Relaxed surfaces of Co4GaSe8 (F-43m)

Miller indices refer to the conventional cell with roughly a = 10.2 Å. A slab's termination, or an adsorbate's site, needn't be the most stable one. Unless it was free, the lattice is the bulk crystal's, which may come from another functional.

A (100) slab (8 Co, 2 Ga and 16 Se atoms), relaxed in RPBE:
26
Lattice="7.265 0 0 0 7.265 0 0 0 22.0368" pbc="T T F"
Se 2.103 0 7.02
Se 5.162 0 7.02
Se 2.101 3.632 7.343
Se 5.164 3.632 7.343
Co 3.632 1.824 7.479
Co 3.632 5.441 7.479
Ga 0 0 8.358
Se 3.632 2.042 9.734
Se 3.632 5.223 9.734
Co 1.915 3.632 9.761
Co 5.35 3.632 9.761
Se 0 2.042 9.87
Se 0 5.223 9.87
Se 1.591 3.632 12.166
Se 5.674 3.632 12.166
Se 1.59 0 12.303
Se 5.675 0 12.303
Co 0 1.717 12.275
Co 0 5.548 12.275
Ga 3.632 3.632 13.679
Co 1.809 0 14.558
Co 5.456 0 14.558
Se 0 1.532 14.694
Se 0 5.733 14.694
Se 3.632 1.529 15.017
Se 3.632 5.736 15.017

A (100) slab with H added as an adsorbate (8 Co, 2 Ga, 1 H and 16 Se atoms), relaxed in RPBE with the first 13 atoms held:
27
Lattice="7.265 0 0 0 7.265 0 0 0 22.0368" pbc="T T F"
Se 2.103 0 5.77
Se 5.162 0 5.77
Se 2.101 3.632 6.093
Se 5.164 3.632 6.093
Co 3.632 1.824 6.229
Co 3.632 5.441 6.229
Ga 0 0 7.108
Se 3.632 2.042 8.484
Co 1.915 3.632 8.511
Co 5.35 3.632 8.511
Se 3.632 5.223 8.484
Se 0 2.042 8.62
Se 0 5.223 8.62
Se 1.587 3.629 10.912
Se 5.678 3.629 10.912
Co 0 1.748 11.024
Se 1.56 0.015 11.135
Se 5.705 0.015 11.135
Co 0 5.559 11.054
Ga 3.632 3.421 12.331
Co 1.757 0.03 13.435
Co 5.508 0.03 13.435
Se 0 1.561 13.444
Se 0 5.741 13.496
Se 3.632 5.686 13.624
Se 3.632 1.527 13.865
H 3.632 5.101 14.999

A (100) slab with H added as an adsorbate (8 Co, 2 Ga, 1 H and 16 Se atoms), relaxed in RPBE with the first 13 atoms held:
27
Lattice="7.265 0 0 0 7.265 0 0 0 22.0368" pbc="T T F"
Se 2.103 0 5.77
Se 5.162 0 5.77
Se 2.101 3.632 6.093
Se 5.164 3.632 6.093
Co 3.632 1.824 6.229
Co 3.632 5.441 6.229
Ga 0 0 7.108
Se 3.632 2.042 8.484
Co 1.915 3.632 8.511
Co 5.35 3.632 8.511
Se 3.632 5.223 8.484
Se 0 2.042 8.62
Se 0 5.223 8.62
Se 1.59 3.643 10.915
Se 5.675 3.643 10.915
Co 0 1.743 11.038
Co 0 5.549 11.024
Se 1.578 0.001 11.103
Se 5.687 0.001 11.103
Ga 3.632 3.625 12.403
Co 1.845 0.039 13.411
Co 5.42 0.039 13.411
Se 0 1.522 13.429
Se 0 5.748 13.45
Se 3.632 5.787 13.743
Se 3.632 1.593 13.88
H 0 2.908 14.029
